Relaxed structures from a DFT study of NH on S's site in free-standing monolayer 2H-WS2

They can include metastable forms and reference structures, such as a clean host or a free molecule. Learned potentials proposed many of the starting structures, and made any amorphous part.

A slab (HNS71W36, charge +2), relaxed in r2SCAN+rVV10:
109
Lattice="19.0199 0 0 -9.5099 16.4717 0 0 0 19" pbc="T T F"
S -0.001 1.828 7.632
S 3.18 1.838 7.737
S 15.846 1.832 7.735
S -1.591 4.585 7.736
S 1.597 4.578 7.736
S -7.919 15.545 7.736
S 7.925 15.551 7.736
S 6.345 1.831 7.778
S 9.507 1.831 7.787
S 12.68 1.837 7.777
S 4.757 4.576 7.775
S 7.927 4.581 7.79
S 11.098 4.575 7.789
S 14.258 4.576 7.774
S -3.169 7.318 7.777
S -0.002 7.328 7.762
S 3.175 7.324 7.778
S 6.346 7.319 7.79
S 9.508 7.319 7.794
S 12.679 7.325 7.79
S -4.76 10.063 7.788
S -1.586 10.071 7.781
S 1.591 10.065 7.781
S 4.755 10.062 7.787
S 7.927 10.068 7.79
S 11.099 10.062 7.79
S -6.341 12.812 7.778
S -3.165 12.807 7.781
S -0.003 12.809 7.783
S 3.17 12.813 7.781
S 6.347 12.806 7.778
S 9.508 12.804 7.774
S 4.745 15.55 7.762
S -4.75 15.55 7.763
S -1.582 15.561 7.781
S 1.587 15.555 7.781
W 0.009 0.042 9.256
W 3.162 0.015 9.302
W 12.686 0.011 9.335
W 15.851 0 9.302
W -1.543 2.731 9.255
W 1.537 2.717 9.256
W 4.749 2.738 9.327
W 11.091 2.739 9.347
W 14.29 2.738 9.325
W 7.922 2.754 9.347
W 0.009 5.475 9.301
W 3.162 5.488 9.327
W 6.329 5.484 9.348
W 12.685 5.498 9.347
W 15.852 5.473 9.326
W -4.742 8.227 9.347
W -1.582 8.24 9.335
W 1.576 8.225 9.335
W 4.762 8.227 9.348
W -6.341 10.995 9.347
W -3.178 10.976 9.345
W 0.01 10.974 9.343
W 3.172 10.991 9.345
W 6.334 10.98 9.347
W 9.52 10.98 9.347
W -4.749 13.725 9.336
W -1.585 13.737 9.343
W 1.578 13.722 9.343
W 4.768 13.725 9.335
W 11.081 13.736 9.326
W 7.932 13.751 9.326
W -3.184 16.468 9.335
W 0.01 16.467 9.345
W 9.52 5.484 9.354
W 7.925 8.246 9.354
W 11.088 8.231 9.354
N -0.004 1.827 10.353
S 3.108 1.835 10.859
S 6.324 1.828 10.898
S 9.508 1.827 10.907
S 12.701 1.833 10.896
S 15.916 1.829 10.858
S -1.554 4.524 10.857
S 1.558 4.519 10.858
S 4.735 4.564 10.895
S 7.921 4.576 10.911
S 11.105 4.57 10.911
S 14.28 4.563 10.894
S -3.155 7.301 10.897
S -0.003 7.295 10.885
S 3.161 7.307 10.898
S 6.339 7.316 10.911
S 9.508 7.319 10.915
S 12.687 7.321 10.911
S -4.757 10.064 10.907
S -1.583 10.063 10.902
S 1.588 10.057 10.902
S 4.752 10.065 10.907
S 7.926 10.076 10.911
S 11.099 10.07 10.911
S -6.349 12.833 10.897
S -3.171 12.813 10.902
S -0.002 12.809 10.904
S 3.176 12.819 10.902
S 6.354 12.827 10.897
S 9.508 12.829 10.895
S -7.953 15.608 10.858
S -4.778 15.566 10.885
S -1.59 15.563 10.902
S 1.596 15.557 10.901
S 4.772 15.566 10.885
S 7.958 15.614 10.859
H -0.01 1.822 11.368

A slab (HNS71W36, charge +1, net moment 1 μB), relaxed in r2SCAN+rVV10:
109
Lattice="19.0199 0 0 -9.5099 16.4717 0 0 0 19" pbc="T T F"
S -0.001 1.829 7.631
S 3.181 1.837 7.735
S 15.843 1.833 7.736
S -1.592 4.584 7.735
S 1.596 4.58 7.735
S -7.921 15.545 7.735
S 7.924 15.548 7.736
S 6.345 1.832 7.778
S 9.509 1.832 7.789
S 12.679 1.836 7.779
S 4.759 4.577 7.775
S 7.928 4.579 7.792
S 11.096 4.576 7.792
S 14.259 4.577 7.776
S -3.171 7.319 7.779
S -0.001 7.329 7.763
S 3.175 7.323 7.778
S 6.345 7.32 7.792
S 9.509 7.319 7.797
S 12.679 7.323 7.792
S -4.758 10.063 7.789
S -1.586 10.07 7.783
S 1.59 10.066 7.783
S 4.756 10.063 7.789
S 7.926 10.066 7.792
S 11.097 10.063 7.792
S -6.341 12.81 7.778
S -3.166 12.808 7.782
S -0.001 12.81 7.785
S 3.17 12.811 7.783
S 6.345 12.807 7.779
S 9.509 12.804 7.775
S -4.748 15.551 7.762
S -1.582 15.559 7.783
S 1.586 15.556 7.783
S 4.746 15.551 7.764
W 0.005 0.044 9.255
W 3.162 0.01 9.301
W 6.33 -0.001 9.337
W 12.686 0.007 9.338
W 15.855 0.002 9.304
W -1.543 2.726 9.256
W 1.541 2.719 9.255
W 4.745 2.741 9.327
W 14.287 2.741 9.328
W 7.922 2.75 9.35
W 0.006 5.477 9.302
W 3.162 5.483 9.327
W 6.333 5.486 9.35
W 15.855 5.475 9.328
W -1.582 8.235 9.337
W 1.58 8.227 9.337
W 4.758 8.229 9.35
W -6.341 10.991 9.35
W -3.174 10.978 9.347
W 0.006 10.977 9.345
W 3.172 10.986 9.348
W 9.516 10.983 9.35
W -4.753 13.728 9.337
W -1.585 13.733 9.345
W 1.583 13.724 9.346
W 4.765 13.727 9.338
W 7.932 13.746 9.328
W 11.085 13.738 9.327
W 0.006 16.47 9.348
W 11.095 2.742 9.35
W 9.516 5.487 9.357
W 12.685 5.494 9.35
W -4.746 8.229 9.35
W 7.925 8.242 9.357
W 11.092 8.233 9.357
W 6.338 10.982 9.35
N -0.002 1.829 10.354
S 3.108 1.833 10.859
S 6.322 1.829 10.9
S 9.509 1.828 10.911
S 12.702 1.832 10.901
S 15.916 1.83 10.86
S -1.553 4.522 10.859
S 1.557 4.519 10.859
S 4.736 4.564 10.897
S 7.92 4.574 10.915
S 11.104 4.571 10.915
S 14.282 4.564 10.898
S -3.156 7.302 10.9
S -0.001 7.295 10.887
S 3.16 7.305 10.9
S 6.337 7.316 10.915
S 9.509 7.319 10.92
S 12.687 7.32 10.915
S -4.755 10.065 10.911
S -1.583 10.061 10.905
S 1.587 10.057 10.905
S 4.753 10.065 10.911
S 7.926 10.075 10.915
S 11.098 10.072 10.915
S -6.349 12.832 10.9
S -3.173 12.815 10.905
S -0.001 12.81 10.907
S 3.177 12.818 10.905
S 6.353 12.828 10.901
S 9.509 12.831 10.898
S -7.955 15.61 10.859
S -4.777 15.567 10.887
S -1.591 15.562 10.905
S 1.595 15.558 10.906
S 4.775 15.567 10.888
S 7.959 15.613 10.86
H -0.005 1.827 11.369

A slab (HNS71W36), relaxed in r2SCAN+rVV10:
109
Lattice="19.0199 0 0 -9.5099 16.4717 0 0 0 19" pbc="T T F"
S 0.003 1.829 7.631
S 3.18 1.833 7.735
S 15.843 1.834 7.733
S -1.591 4.581 7.732
S 1.593 4.58 7.734
S -7.922 15.547 7.736
S 7.925 15.547 7.734
S 6.341 1.832 7.775
S 9.511 1.832 7.782
S 12.681 1.833 7.772
S 4.759 4.577 7.771
S 7.926 4.575 7.784
S 11.095 4.576 7.783
S 14.262 4.577 7.769
S -3.172 7.319 7.772
S 0.001 7.328 7.759
S 3.174 7.318 7.774
S 6.342 7.32 7.784
S 9.51 7.32 7.787
S 12.679 7.321 7.783
S -4.756 10.065 7.782
S -1.586 10.067 7.776
S 1.587 10.066 7.776
S 4.758 10.064 7.782
S 7.926 10.065 7.784
S 11.095 10.065 7.784
S -6.342 12.81 7.775
S -3.17 12.809 7.777
S 0 12.811 7.778
S 3.171 12.809 7.776
S 6.344 12.809 7.773
S 9.511 12.807 7.771
S -4.747 15.552 7.761
S -1.583 15.557 7.777
S 1.584 15.557 7.776
S 4.749 15.552 7.758
W 0.001 0.047 9.256
W 3.162 0.004 9.303
W 6.335 0.001 9.334
W 9.511 0 9.341
W 12.687 0.001 9.332
W 15.86 0.005 9.3
W -1.543 2.721 9.254
W 1.545 2.721 9.256
W 4.74 2.743 9.326
W 7.922 2.744 9.344
W 11.101 2.744 9.343
W 14.282 2.743 9.323
W -3.16 5.478 9.323
W 0 5.48 9.3
W 3.161 5.477 9.325
W 6.337 5.488 9.344
W 9.511 5.489 9.348
W 12.684 5.488 9.342
W -4.752 8.232 9.343
W -1.583 8.23 9.332
W 1.584 8.23 9.333
W 4.753 8.232 9.344
W 7.925 8.236 9.349
W 11.096 8.236 9.349
W -6.341 10.985 9.344
W -3.17 10.98 9.342
W 0.001 10.979 9.339
W 3.172 10.98 9.341
W 6.343 10.985 9.344
W 9.51 10.985 9.344
W -7.93 13.741 9.326
W -4.758 13.73 9.334
W -1.586 13.726 9.34
W 1.587 13.727 9.339
W 4.76 13.73 9.332
W 7.932 13.741 9.325
N 0.001 1.831 10.354
S 3.108 1.832 10.861
S 6.322 1.83 10.898
S 9.512 1.829 10.905
S 12.701 1.829 10.895
S 15.914 1.831 10.858
S -1.555 4.521 10.858
S 1.555 4.52 10.859
S 4.739 4.566 10.895
S 7.921 4.572 10.908
S 11.101 4.572 10.907
S 14.282 4.566 10.893
S -3.16 7.303 10.895
S 0.001 7.298 10.884
S 3.161 7.304 10.896
S 6.336 7.317 10.909
S 9.511 7.32 10.911
S 12.686 7.317 10.907
S -4.753 10.065 10.905
S -1.583 10.059 10.9
S 1.585 10.059 10.9
S 4.755 10.066 10.905
S 7.925 10.071 10.909
S 11.096 10.071 10.909
S -6.349 12.827 10.898
S -3.174 12.814 10.901
S 0.001 12.81 10.902
S 3.176 12.815 10.9
S 6.35 12.828 10.896
S 9.51 12.83 10.895
S -7.957 15.61 10.86
S -4.773 15.567 10.887
S -1.59 15.558 10.901
S 1.593 15.559 10.9
S 4.776 15.567 10.884
S 7.958 15.61 10.859
H 0.001 1.832 11.369

A slab (HNS71W36), relaxed in HSE06:
109
Lattice="18.9535 0 0 -9.4768 16.4142 0 0 0 19" pbc="T T F"
S 0 1.823 7.639
S 3.168 1.828 7.738
S 15.785 1.828 7.74
S -1.588 4.565 7.739
S 1.588 4.565 7.739
S -7.896 15.492 7.739
S 7.896 15.492 7.739
S 6.32 1.827 7.78
S 9.477 1.826 7.792
S 12.635 1.827 7.782
S 4.744 4.562 7.777
S 7.899 4.561 7.794
S 11.055 4.561 7.795
S 14.21 4.562 7.778
S -3.162 7.295 7.781
S 0 7.305 7.766
S 3.163 7.295 7.781
S 6.32 7.296 7.794
S 9.477 7.295 7.799
S 12.634 7.295 7.794
S -4.74 10.029 7.791
S -1.581 10.032 7.785
S 1.582 10.032 7.785
S 4.741 10.029 7.791
S 7.898 10.029 7.794
S 11.056 10.029 7.794
S -6.319 12.763 7.78
S -3.158 12.764 7.784
S 0.001 12.766 7.787
S 3.159 12.764 7.786
S 6.32 12.763 7.781
S 9.477 12.76 7.777
S -4.73 15.497 7.765
S -1.577 15.503 7.785
S 1.578 15.503 7.786
S 4.73 15.497 7.767
W 0 0.047 9.256
W 3.151 0.005 9.3
W 6.313 0.001 9.334
W 9.477 0.001 9.346
W 12.641 0.001 9.336
W 15.803 0.005 9.302
W -1.539 2.712 9.257
W 1.539 2.712 9.256
W 4.724 2.734 9.325
W 7.893 2.735 9.348
W 11.061 2.735 9.348
W 14.23 2.734 9.327
W -3.15 5.459 9.327
W 0 5.462 9.302
W 3.151 5.459 9.326
W 6.315 5.469 9.347
W 12.64 5.469 9.349
W -4.736 8.204 9.348
W -1.578 8.201 9.336
W 1.579 8.201 9.335
W 4.736 8.203 9.348
W -6.319 10.946 9.348
W -3.159 10.942 9.345
W 0 10.941 9.344
W 3.16 10.942 9.346
W 6.32 10.946 9.348
W 9.477 10.947 9.348
W -7.903 13.692 9.325
W -4.742 13.682 9.334
W -1.58 13.679 9.343
W 1.581 13.679 9.344
W 4.743 13.682 9.336
W 7.904 13.692 9.326
W 9.477 5.47 9.355
W 7.897 8.207 9.355
W 11.057 8.207 9.355
N 0 1.823 10.35
S 3.099 1.824 10.854
S 6.298 1.823 10.893
S 9.477 1.823 10.905
S 12.656 1.823 10.895
S 15.856 1.825 10.856
S -1.55 4.507 10.855
S 1.55 4.506 10.854
S 4.722 4.549 10.891
S 14.233 4.55 10.893
S 7.892 4.556 10.908
S 11.062 4.556 10.909
S -3.148 7.278 10.895
S 0.001 7.272 10.882
S 3.149 7.277 10.894
S 6.313 7.292 10.909
S 9.477 7.295 10.914
S 12.642 7.292 10.909
S -4.737 10.031 10.904
S -1.578 10.024 10.899
S 1.579 10.023 10.899
S 4.738 10.031 10.905
S 7.898 10.037 10.909
S 11.057 10.038 10.909
S -6.327 12.784 10.894
S -3.165 12.771 10.898
S 0 12.766 10.901
S 3.165 12.771 10.899
S 6.328 12.784 10.895
S 9.478 12.786 10.892
S -4.758 15.514 10.881
S -1.586 15.505 10.899
S 1.586 15.505 10.899
S 4.759 15.514 10.882
S -7.928 15.554 10.854
S 7.929 15.554 10.855
H -0.002 1.823 11.361

A slab (HNS71W36, charge -1, net moment 1 μB), relaxed in r2SCAN+rVV10:
109
Lattice="19.0199 0 0 -9.5099 16.4717 0 0 0 19" pbc="T T F"
S 0.001 1.83 7.635
S 3.18 1.832 7.741
S 15.843 1.832 7.737
S -1.592 4.58 7.738
S 1.595 4.58 7.739
S -7.921 15.546 7.741
S 7.925 15.545 7.739
S 6.341 1.833 7.781
S 9.51 1.832 7.788
S 12.681 1.832 7.779
S 4.759 4.577 7.778
S 7.926 4.575 7.79
S 11.096 4.575 7.789
S 14.263 4.577 7.776
S -3.171 7.319 7.779
S 0.001 7.329 7.764
S 3.173 7.318 7.78
S 6.343 7.32 7.79
S 9.511 7.32 7.793
S 12.68 7.32 7.789
S -4.756 10.065 7.788
S -1.586 10.066 7.782
S 1.588 10.066 7.782
S 4.758 10.064 7.788
S 7.926 10.063 7.79
S 11.096 10.064 7.79
S -6.342 12.809 7.781
S -3.169 12.809 7.783
S 0 12.812 7.784
S 3.171 12.808 7.782
S 6.345 12.809 7.779
S 9.511 12.807 7.777
S -4.747 15.552 7.767
S -1.583 15.556 7.784
S 1.585 15.557 7.782
S 4.749 15.552 7.764
W 0.001 0.047 9.258
W 3.162 0.005 9.306
W 6.335 0.001 9.338
W 9.511 0 9.345
W 12.687 0.001 9.335
W 15.86 0.005 9.303
W -1.544 2.721 9.256
W 1.545 2.721 9.258
W 4.74 2.743 9.33
W 7.922 2.744 9.348
W 11.1 2.744 9.346
W 14.283 2.742 9.327
W -3.158 5.477 9.327
W 0.001 5.479 9.303
W 3.161 5.478 9.329
W 6.337 5.488 9.347
W 12.685 5.487 9.345
W -4.751 8.232 9.346
W -1.583 8.229 9.335
W 1.585 8.23 9.336
W 4.753 8.231 9.347
W -6.341 10.984 9.347
W -3.17 10.98 9.345
W 0.001 10.979 9.342
W 3.172 10.98 9.344
W 6.343 10.984 9.347
W 9.511 10.984 9.347
W -7.93 13.739 9.33
W -4.758 13.729 9.338
W -1.585 13.726 9.343
W 1.587 13.726 9.342
W 4.76 13.729 9.335
W 7.932 13.739 9.328
W 9.511 5.489 9.351
W 7.925 8.235 9.352
W 11.097 8.235 9.351
N -0.001 1.831 10.351
S 3.107 1.831 10.862
S 6.323 1.83 10.899
S 9.511 1.829 10.906
S 12.701 1.829 10.896
S 15.915 1.83 10.859
S -1.554 4.519 10.859
S 1.556 4.52 10.86
S 4.739 4.567 10.896
S 7.921 4.572 10.909
S 11.102 4.572 10.908
S 14.283 4.566 10.893
S -3.158 7.303 10.896
S 0.001 7.298 10.884
S 3.16 7.303 10.897
S 6.337 7.317 10.909
S 9.511 7.32 10.911
S 12.686 7.316 10.908
S -4.753 10.066 10.906
S -1.583 10.058 10.9
S 1.586 10.059 10.9
S 4.755 10.066 10.905
S 7.926 10.07 10.908
S 11.096 10.07 10.908
S -6.349 12.826 10.898
S -3.173 12.814 10.902
S 0.001 12.811 10.902
S 3.176 12.814 10.9
S 6.351 12.827 10.897
S 9.51 12.829 10.896
S -7.956 15.609 10.861
S -4.774 15.568 10.887
S -1.59 15.558 10.902
S 1.594 15.558 10.9
S 4.776 15.568 10.884
S 7.958 15.609 10.859
H -0.001 1.831 11.365

A slab (HNS71W36, charge -1, net moment 1 μB), relaxed in r2SCAN+rVV10:
109
Lattice="19.0199 0 0 -9.5099 16.4717 0 0 0 19" pbc="T T F"
S 0 1.83 7.635
S 3.181 1.832 7.742
S 15.841 1.833 7.74
S -1.592 4.581 7.74
S 1.595 4.582 7.741
S -7.921 15.545 7.742
S 7.924 15.544 7.741
S 6.343 1.833 7.786
S 9.51 1.832 7.796
S 12.679 1.832 7.785
S 4.76 4.578 7.782
S 7.927 4.575 7.799
S 11.095 4.576 7.798
S 14.261 4.578 7.782
S -3.172 7.32 7.786
S 0 7.33 7.77
S 3.174 7.319 7.785
S 6.343 7.321 7.798
S 9.51 7.32 7.803
S 12.679 7.32 7.798
S -4.757 10.064 7.796
S -1.586 10.066 7.79
S 1.588 10.067 7.789
S 4.758 10.064 7.796
S 7.926 10.063 7.798
S 11.096 10.064 7.799
S -6.341 12.807 7.786
S -3.168 12.809 7.79
S 0 12.811 7.791
S 3.17 12.807 7.789
S 6.343 12.808 7.785
S 9.51 12.805 7.782
S -4.747 15.551 7.771
S -1.583 15.556 7.79
S 1.584 15.557 7.79
S 4.747 15.551 7.769
W 0.001 0.046 9.258
W 3.161 0.005 9.307
W 6.335 0.001 9.343
W 12.687 0.001 9.342
W 15.86 0.005 9.306
W -1.544 2.721 9.257
W 1.545 2.721 9.258
W 4.74 2.743 9.333
W 14.282 2.742 9.332
W -3.159 5.477 9.332
W 0.001 5.479 9.306
W 3.161 5.477 9.332
W -1.583 8.229 9.342
W 1.585 8.229 9.342
W 0.001 10.979 9.35
W -7.931 13.74 9.333
W -4.758 13.73 9.343
W 1.587 13.726 9.35
W 4.76 13.729 9.341
W 7.932 13.74 9.332
W 9.511 0 9.352
W 7.922 2.744 9.355
W 11.1 2.744 9.354
W 6.337 5.488 9.354
W 9.511 5.489 9.361
W 12.685 5.487 9.354
W -4.751 8.232 9.355
W 4.753 8.231 9.355
W 7.925 8.235 9.361
W 11.097 8.235 9.361
W -6.341 10.984 9.355
W -3.17 10.98 9.352
W 3.171 10.98 9.352
W 6.343 10.984 9.354
W 9.51 10.985 9.354
W -1.586 13.726 9.35
N 0 1.83 10.351
S 3.106 1.831 10.862
S 6.321 1.83 10.904
S 9.51 1.829 10.913
S 12.702 1.828 10.903
S 15.916 1.831 10.862
S -1.553 4.517 10.862
S 1.555 4.518 10.861
S 4.737 4.565 10.9
S 7.92 4.571 10.917
S 11.102 4.571 10.917
S 14.283 4.564 10.899
S -3.158 7.302 10.903
S 0 7.296 10.89
S 3.16 7.302 10.903
S 6.336 7.317 10.917
S 9.51 7.32 10.921
S 12.687 7.316 10.917
S -4.754 10.066 10.914
S -1.583 10.057 10.908
S 1.585 10.058 10.908
S 4.754 10.066 10.913
S 7.926 10.071 10.917
S 11.096 10.072 10.917
S -6.35 12.828 10.904
S -3.174 12.815 10.908
S 0 12.811 10.91
S 3.177 12.814 10.907
S 6.351 12.829 10.903
S 9.509 12.831 10.9
S -7.958 15.611 10.862
S -4.776 15.569 10.891
S -1.591 15.558 10.908
S 1.594 15.559 10.907
S 4.777 15.568 10.889
S 7.959 15.61 10.861
H 0 1.829 11.365

A slab (HNS71W36, charge -2), relaxed in r2SCAN+rVV10:
109
Lattice="19.0199 0 0 -9.5099 16.4717 0 0 0 19" pbc="T T F"
S 0 1.831 7.637
S 3.182 1.834 7.749
S 15.837 1.834 7.749
S -1.594 4.586 7.749
S 1.594 4.585 7.749
S -7.922 15.544 7.748
S 7.921 15.544 7.749
S 6.343 1.834 7.798
S 9.51 1.833 7.81
S 12.677 1.834 7.798
S 4.761 4.58 7.794
S 7.927 4.578 7.813
S 11.093 4.578 7.814
S 14.258 4.58 7.795
S -3.175 7.322 7.798
S 0 7.333 7.781
S 3.174 7.322 7.798
S 6.342 7.322 7.814
S 9.51 7.321 7.819
S 12.677 7.322 7.814
S -4.758 10.065 7.81
S -1.587 10.069 7.803
S 1.586 10.069 7.804
S 4.757 10.065 7.811
S 7.925 10.064 7.814
S 11.094 10.064 7.813
S -6.342 12.807 7.798
S -3.169 12.809 7.803
S 0 12.812 7.805
S 3.168 12.809 7.804
S 6.341 12.808 7.799
S 9.509 12.804 7.795
S -4.745 15.551 7.781
S -1.582 15.557 7.803
S 1.582 15.557 7.803
S 4.745 15.551 7.781
W 0 0.047 9.26
W 3.16 0.006 9.312
W 15.859 0.006 9.313
W -1.545 2.722 9.26
W 1.544 2.722 9.26
W 4.738 2.743 9.34
W 14.281 2.742 9.341
W -3.159 5.478 9.341
W 0 5.48 9.312
W 3.159 5.478 9.341
W -7.931 13.743 9.341
W 7.93 13.742 9.341
W 6.334 0.002 9.351
W 9.51 0.001 9.364
W 12.685 0.002 9.352
W 7.92 2.745 9.366
W 11.099 2.745 9.366
W 6.336 5.489 9.366
W 9.51 5.491 9.374
W 12.683 5.489 9.366
W -4.752 8.233 9.366
W -1.584 8.231 9.352
W 1.583 8.23 9.352
W 4.752 8.233 9.367
W 7.924 8.237 9.375
W 11.095 8.237 9.374
W -6.342 10.986 9.366
W -3.171 10.981 9.364
W 0 10.98 9.362
W 3.17 10.981 9.364
W 6.341 10.986 9.367
W 9.51 10.986 9.366
W -4.76 13.731 9.351
W -1.586 13.727 9.361
W 1.586 13.727 9.362
W 4.759 13.731 9.352
N -0.001 1.83 10.349
S 3.102 1.832 10.864
S 6.317 1.83 10.91
S 9.509 1.829 10.922
S 12.702 1.83 10.911
S 15.917 1.832 10.865
S -1.553 4.516 10.865
S 1.552 4.517 10.865
S 4.735 4.564 10.906
S 7.918 4.572 10.927
S 11.101 4.572 10.927
S 14.285 4.565 10.906
S -3.159 7.302 10.911
S 0 7.294 10.895
S 3.158 7.302 10.911
S 6.333 7.317 10.927
S 9.51 7.321 10.932
S 12.686 7.318 10.927
S -4.754 10.067 10.923
S -1.584 10.058 10.916
S 1.583 10.058 10.916
S 4.754 10.067 10.923
S 7.925 10.074 10.927
S 11.095 10.074 10.927
S -6.351 12.831 10.91
S -3.177 12.817 10.916
S -0.001 12.812 10.919
S 3.176 12.817 10.916
S 6.351 12.831 10.911
S 9.51 12.835 10.906
S -7.96 15.615 10.864
S -4.779 15.571 10.895
S -1.593 15.56 10.916
S 1.592 15.56 10.916
S 4.778 15.571 10.896
S 7.96 15.615 10.865
H -0.001 1.83 11.363

A slab (HNS71W36), relaxed in rev-vdW-DF2:
109
Lattice="19.0394 0 0 -9.5197 16.4886 0 0 0 19" pbc="T T F"
S 0.002 1.832 7.617
S 3.184 1.835 7.719
S 15.857 1.836 7.717
S -1.594 4.587 7.717
S 1.595 4.587 7.719
S 0 7.338 7.745
S -7.931 15.562 7.72
S -4.751 15.567 7.747
S 4.752 15.567 7.745
S 7.932 15.562 7.718
S 6.348 1.835 7.762
S 9.52 1.834 7.771
S 12.691 1.835 7.759
S 4.765 4.583 7.757
S 7.934 4.581 7.773
S 11.105 4.581 7.772
S 14.274 4.583 7.755
S -3.177 7.329 7.759
S 3.177 7.328 7.761
S 6.348 7.328 7.773
S 9.519 7.328 7.777
S 12.691 7.329 7.772
S -4.762 10.076 7.771
S -1.588 10.078 7.765
S 1.588 10.078 7.765
S 4.762 10.075 7.771
S 7.934 10.074 7.773
S 11.106 10.075 7.773
S -6.348 12.822 7.762
S -3.173 12.822 7.766
S 0 12.824 7.768
S 3.173 12.822 7.765
S 6.349 12.821 7.76
S 9.52 12.819 7.757
S -1.585 15.573 7.766
S 1.584 15.573 7.765
W 0 0.046 9.254
W 3.165 0.004 9.3
W 6.341 0.001 9.334
W 9.52 0 9.343
W 12.699 0.001 9.332
W 15.874 0.005 9.297
W -1.546 2.725 9.251
W 1.547 2.725 9.254
W 4.745 2.746 9.324
W 7.929 2.747 9.345
W 11.111 2.747 9.344
W 14.295 2.746 9.321
W -3.165 5.484 9.321
W 0 5.487 9.298
W 3.164 5.484 9.323
W 6.343 5.494 9.344
W 12.696 5.494 9.343
W -4.757 8.241 9.344
W -1.585 8.239 9.332
W 1.585 8.239 9.333
W 4.757 8.241 9.345
W -6.348 10.996 9.345
W -3.174 10.992 9.343
W 0 10.991 9.341
W 3.174 10.992 9.343
W 6.348 10.996 9.345
W 9.519 10.997 9.344
W -4.764 13.744 9.335
W -1.588 13.741 9.342
W 1.588 13.741 9.341
W 4.764 13.744 9.332
W -7.939 13.754 9.324
W 7.939 13.754 9.323
W 9.52 5.495 9.35
W 7.932 8.245 9.351
W 11.107 8.245 9.35
N 0 1.833 10.358
S 3.112 1.834 10.87
S 6.327 1.832 10.91
S 9.521 1.832 10.919
S 12.714 1.832 10.908
S 15.928 1.834 10.868
S -1.558 4.527 10.868
S 1.556 4.526 10.869
S 4.743 4.571 10.906
S 7.928 4.577 10.922
S 11.112 4.577 10.921
S 14.296 4.57 10.904
S -3.164 7.31 10.908
S 0 7.305 10.896
S 3.163 7.311 10.909
S 6.341 7.325 10.922
S 9.52 7.328 10.926
S 12.698 7.325 10.921
S -4.759 10.076 10.919
S -1.586 10.068 10.914
S 1.586 10.069 10.914
S 4.76 10.077 10.919
S 7.933 10.082 10.922
S 11.106 10.082 10.922
S -6.357 12.841 10.91
S -3.179 12.828 10.915
S 0.001 12.824 10.916
S 3.18 12.829 10.914
S 6.357 12.842 10.909
S 9.519 12.844 10.907
S -7.965 15.625 10.87
S -4.78 15.584 10.898
S -1.593 15.575 10.915
S 1.594 15.576 10.914
S 4.781 15.585 10.895
S 7.965 15.626 10.868
H 0 1.834 11.383
